Relaxed structures from a DFT study of an adlayer of CH3O on Si-terminated TaSi2(10-12)

They can include metastable forms and reference structures, such as a clean host or a free molecule. Learned potentials proposed many of the starting structures, and made any amorphous part.

A slab (C21H63O21Si60Ta27), relaxed in rev-vdW-DF2 with the first 45 atoms held:
192
Lattice="14.3049 0 0 -4.6427 10.6756 0 0 0 25" pbc="T T F"
Si 10.787 1.638 6
Si 6.519 2.264 6.038
Si -0.298 5.197 6
Si 9.74 5.822 6.038
Si 2.923 8.755 6
Si -1.344 9.381 6.038
Si 13.721 0.529 6.488
Si 2.636 4.087 6.488
Si 5.857 7.646 6.488
Ta 8.317 0.564 6.88
Si 4.068 1.101 6.86
Ta 11.538 4.123 6.88
Si 7.289 4.66 6.86
Ta 0.454 7.681 6.88
Si 10.509 8.218 6.86
Ta 0.257 3.004 7.31
Ta 3.478 6.563 7.31
Ta 6.698 10.121 7.31
Ta 1.67 0.107 7.74
Ta 4.891 3.665 7.74
Ta 8.112 7.224 7.74
Si 9.069 3.049 7.759
Si -2.015 6.607 7.759
Si 1.205 10.166 7.759
Si 12.182 1.921 8.132
Si 1.098 5.48 8.132
Si 4.319 9.038 8.132
Si 6.761 2.045 8.581
Si 2.493 2.671 8.62
Si 9.981 5.604 8.581
Si 5.714 6.229 8.62
Si -1.103 9.162 8.581
Si 8.935 9.788 8.62
Si 9.695 0.936 9.069
Si -1.389 4.494 9.069
Si 1.831 8.053 9.069
Si 0.042 1.508 9.442
Si 3.263 5.067 9.442
Si 6.483 8.625 9.442
Ta 4.291 0.971 9.461
Ta 7.512 4.53 9.461
Ta 10.733 8.088 9.461
Ta 10.536 3.411 9.891
Ta -0.548 6.97 9.891
Ta 2.672 10.528 9.891
Ta 11.945 0.52 10.316
Si 5.033 3.445 10.303
Ta 0.852 4.063 10.335
Ta 4.054 7.629 10.273
Si 8.272 7.033 10.404
Si -2.793 10.523 10.43
Si 8.143 2.337 10.65
Si 11.442 5.93 10.693
Si 0.326 9.434 10.78
Si 4.95 10.21 11.133
Si 2.71 2.359 11.219
Si 12.794 3.101 11.211
Si 5.897 6.04 11.236
Si 1.689 6.6 11.158
Si 9.194 9.509 11.23
Si 8.903 4.953 11.596
Si 5.662 1.397 11.655
Si -2.092 8.402 11.725
Ta 3.494 4.921 11.947
Ta 0.173 1.337 12.026
Ta 6.613 8.481 12.042
Si 10.217 1.86 12.098
Si -0.777 5.59 12.088
Si 2.52 8.959 12.089
Ta 6.571 3.825 12.3
Ta 3.476 0.227 12.533
Ta 9.893 7.334 12.487
Ta 7.84 0.847 12.763
Ta 11.147 4.564 12.766
Ta 0.224 7.942 12.931
Si 1.424 3.633 13.014
Si 4.269 7.309 12.998
Si 7.692 10.615 12.998
Si 4.051 2.711 13.456
O 11.247 1.275 13.604
Si 8.792 3.159 13.551
Si 4.842 9.636 13.655
Si 13.046 2.848 13.822
Si 2.132 6.191 13.79
O 6.673 5.187 14.02
O 8.695 6.57 14.078
O 0.126 3.973 14.201
Si 6.919 6.953 14.206
O 10.225 8.772 14.255
Si -4.136 10.598 14.289
O -2.35 10.567 14.284
O 2.472 3.035 14.372
H 9.781 4.924 14.628
O 8.355 10.373 14.597
Si 5.169 0.205 14.75
O 6.867 0.622 14.732
Si -2.322 5.877 14.683
O 5.104 6.96 14.664
O 0.88 9.078 14.689
H 9.631 1.201 14.829
C 10.672 1.505 14.888
H 6.308 3.493 15.05
H 4.943 4.673 14.983
O -1.202 7.143 15.002
O 4.701 2.13 15.104
H 10.764 2.575 15.084
C 6.025 4.543 15.098
C 9.054 5.646 15.061
H 2.873 8.868 15.145
O 8.455 3.084 15.235
H -0.967 9.367 15.197
H 0.366 5.68 15.272
O 13.084 2.267 15.435
C 0.063 4.652 15.439
H 8.189 5.094 15.383
O 2.575 5.56 15.427
O 4.847 9.613 15.38
C -1.852 9.928 15.448
H 0.936 2.227 15.475
C 10.087 8.185 15.549
H 11.191 0.938 15.638
C 1.994 2.454 15.582
H 10.837 7.397 15.649
C 1.896 8.619 15.565
H 6.823 9.493 15.569
H 1.787 7.546 15.672
H 9.096 7.776 15.669
H 2.541 1.542 15.777
H -0.963 4.598 15.802
H -2.55 9.207 15.828
C 7.768 9.95 15.825
H 8.497 1.006 15.891
H 9.527 6.091 15.927
O 7.208 7.212 15.894
O 0.497 0.217 15.977
C 7.442 0.866 16.031
C 4.655 7.013 16.009
H 3.683 7.479 16.034
H 6.352 4.95 16.067
H 0.684 4.159 16.177
H -1.666 10.663 16.229
H 4.106 3.691 16.349
O 11.58 5.457 16.307
H 8.389 9.227 16.333
C 4.605 2.719 16.418
H 2.165 3.156 16.402
H 9.977 3.912 16.403
H 4.607 6.011 16.444
C -0.885 7.396 16.38
H -0.069 8.11 16.422
H 10.249 8.901 16.352
H 12.313 0.127 16.5
O 5.091 0.178 16.47
H 7.011 1.761 16.48
C 9.068 3.3 16.477
H 5.341 7.613 16.583
H 1.8 9.075 16.556
H 7.278 0.019 16.691
C 12.691 2.612 16.738
H 11.973 3.44 16.762
C 2.288 5.711 16.8
C 4.987 9.801 16.761
H 5.6 2.856 16.862
H -0.586 6.478 16.899
H -1.745 7.819 16.915
H 9.778 0.188 17.025
H 9.354 2.344 16.957
H 1.22 5.824 17.035
H 4.028 2.07 17.083
H 12.225 1.748 17.249
H 8.354 3.798 17.16
C 7.455 6.873 17.22
H 5.851 9.252 17.17
C 0.732 0.322 17.327
H -0.733 2.897 17.345
H 2.65 4.82 17.348
H 7.939 5.887 17.337
H 2.781 6.58 17.268
H 4.091 9.442 17.294
H 1.173 1.302 17.603
C 11.252 5.835 17.623
H 10.752 6.819 17.677
H 8.128 7.623 17.686
H -3.211 10.219 17.708
C 0.175 10.378 17.733
H 6.525 6.853 17.824
H -0.751 9.771 17.79
H 14.094 0.22 17.904
H 10.561 5.087 18.052
H 0.997 9.748 18.139
H -2.155 5.873 18.267
H 4.687 0.551 18.437

A slab (C21H63O21Si60Ta27), relaxed in rev-vdW-DF2 with the first 45 atoms held:
192
Lattice="14.3049 0 0 -4.6427 10.6756 0 0 0 25" pbc="T T F"
Si 10.787 1.638 6
Si 6.519 2.264 6.038
Si -0.298 5.197 6
Si 9.74 5.822 6.038
Si 2.923 8.755 6
Si -1.344 9.381 6.038
Si 13.721 0.529 6.488
Si 2.636 4.087 6.488
Si 5.857 7.646 6.488
Ta 8.317 0.564 6.88
Si 4.068 1.101 6.86
Ta 11.538 4.123 6.88
Si 7.289 4.66 6.86
Ta 0.454 7.681 6.88
Si 10.509 8.218 6.86
Ta 0.257 3.004 7.31
Ta 3.478 6.563 7.31
Ta 6.698 10.121 7.31
Ta 1.67 0.107 7.74
Ta 4.891 3.665 7.74
Ta 8.112 7.224 7.74
Si 9.069 3.049 7.759
Si -2.015 6.607 7.759
Si 1.205 10.166 7.759
Si 12.182 1.921 8.132
Si 1.098 5.48 8.132
Si 4.319 9.038 8.132
Si 6.761 2.045 8.581
Si 2.493 2.671 8.62
Si 9.981 5.604 8.581
Si 5.714 6.229 8.62
Si -1.103 9.162 8.581
Si 8.935 9.788 8.62
Si 9.695 0.936 9.069
Si -1.389 4.494 9.069
Si 1.831 8.053 9.069
Si 0.042 1.508 9.442
Si 3.263 5.067 9.442
Si 6.483 8.625 9.442
Ta 4.291 0.971 9.461
Ta 7.512 4.53 9.461
Ta 10.733 8.088 9.461
Ta 10.536 3.411 9.891
Ta -0.548 6.97 9.891
Ta 2.672 10.528 9.891
Ta 4.06 7.629 10.248
Ta 11.93 0.502 10.298
Si 5.035 3.448 10.309
Ta 0.852 4.063 10.327
Si 8.27 7.046 10.405
Si -2.801 10.553 10.423
Si 8.132 2.339 10.67
Si 11.43 5.899 10.683
Si 0.351 9.441 10.759
Si 2.724 2.362 11.212
Si 12.796 3.034 11.164
Si 5.903 6.042 11.228
Si 1.687 6.59 11.167
Si 9.188 9.526 11.232
Si 4.954 10.217 11.161
Si 8.925 4.941 11.574
Si 5.661 1.431 11.653
Si -2.03 8.45 11.707
Ta 0.179 1.322 12.032
Ta 3.489 4.902 11.96
Si -0.752 5.517 12.027
Si 2.537 8.96 12.049
Si 10.188 1.868 12.125
Ta 6.598 8.473 12.079
Ta 6.546 3.85 12.323
Ta 9.922 7.361 12.435
Ta 3.512 0.23 12.528
Ta 7.808 0.821 12.78
Ta 11.104 4.461 12.752
Si 4.275 7.332 12.832
Ta 0.249 7.978 12.943
Si 1.442 3.557 12.985
Si 7.691 10.622 13.004
Si 4.016 2.705 13.508
O 11.184 1.242 13.607
Si 8.699 3.097 13.596
Si 13.062 2.782 13.742
Si -2.112 6.631 13.697
Si 4.794 9.573 13.7
Si 2.251 6.273 13.837
O 8.649 6.627 13.931
O 0.066 4.043 14.022
O 6.612 5.223 14.073
H 9.678 4.855 14.183
O 10.203 8.835 14.288
Si -4.15 10.617 14.329
O -2.366 10.668 14.296
Si 6.825 6.977 14.376
O 2.422 3.1 14.455
O 1.016 9.131 14.644
O 8.305 10.465 14.641
Si 5.219 0.196 14.766
O 6.901 0.675 14.769
C 9.155 5.659 14.769
O -1.101 7.515 14.805
H 9.629 1.168 14.913
C 10.66 1.508 14.902
O 11.924 5.289 14.852
H 6.211 3.49 15.038
H 0.087 5.798 15.044
H 10.721 2.589 15.064
H 4.915 4.75 15.124
O 5.241 7.096 15.113
H 2.881 8.371 15.124
O 4.643 2.105 15.157
C 5.993 4.551 15.155
C 0.237 4.739 15.24
H -0.956 9.511 15.181
O 8.434 3.169 15.293
H 8.352 5.142 15.263
O 13.007 2.51 15.41
H 6.835 9.288 15.405
O 4.678 9.728 15.391
H 0.838 2.295 15.504
H 1.252 4.571 15.535
O 2.787 5.792 15.465
H 9.867 6.03 15.481
C 10.191 8.163 15.55
C -1.825 10.081 15.46
H 11.244 0.991 15.644
C 1.894 2.515 15.649
H 11.005 7.434 15.556
C 1.907 8.554 15.588
H 9.24 7.666 15.684
C 7.714 9.82 15.762
H 2.43 1.605 15.864
H 1.476 7.621 15.935
H -2.504 9.371 15.899
O 0.448 0.224 16.045
H 8.476 1.174 15.978
H -0.437 4.338 15.983
O 7.503 7.05 15.992
C 7.434 0.946 16.076
H 6.414 4.882 16.117
H 3.047 0.167 16.205
C 11.65 5.057 16.222
C -0.949 7.504 16.232
H 8.4 9.124 16.219
H 11.08 4.134 16.31
H 4.013 3.65 16.399
H 10.322 8.836 16.396
H 2.039 9.216 16.445
O 5.149 0.124 16.482
H 6.906 1.789 16.517
C 4.537 2.693 16.469
H 2.022 3.21 16.488
C 4.925 7.018 16.475
H -0.318 8.344 16.517
H 7.443 10.555 16.525
C 8.829 3.359 16.618
H -0.481 6.582 16.586
H 4.011 7.586 16.649
H 7.321 0.087 16.731
H 11.074 5.869 16.697
H -1.915 7.616 16.738
C 12.852 2.329 16.777
H 9.212 4.368 16.815
H -1.739 4.951 16.817
C 2.36 5.83 16.809
H 4.767 5.984 16.814
C 4.968 9.869 16.754
H 9.6 2.632 16.943
H 5.528 2.866 16.909
H 9.827 0.246 17.012
H 1.274 5.701 16.952
H 13.097 1.304 17.063
H 3.984 2.026 17.139
H 11.821 2.539 17.118
H 5.699 7.456 17.106
H 5.825 9.269 17.076
H 7.958 3.221 17.285
C 7.796 6.724 17.303
H 2.617 6.765 17.331
C 0.809 0.207 17.381
H -0.774 2.994 17.351
H 2.853 5.014 17.369
H 8.857 6.409 17.421
H 4.104 9.552 17.362
H -3.06 10.129 17.633
H 1.2 1.188 17.718
H 7.17 5.905 17.709
C 0.257 10.355 17.76
H -0.806 10.077 17.924
H 7.656 7.604 17.968
H 0.867 9.468 18.041
H 9.59 10.649 18.016
H 5.137 0.48 18.492
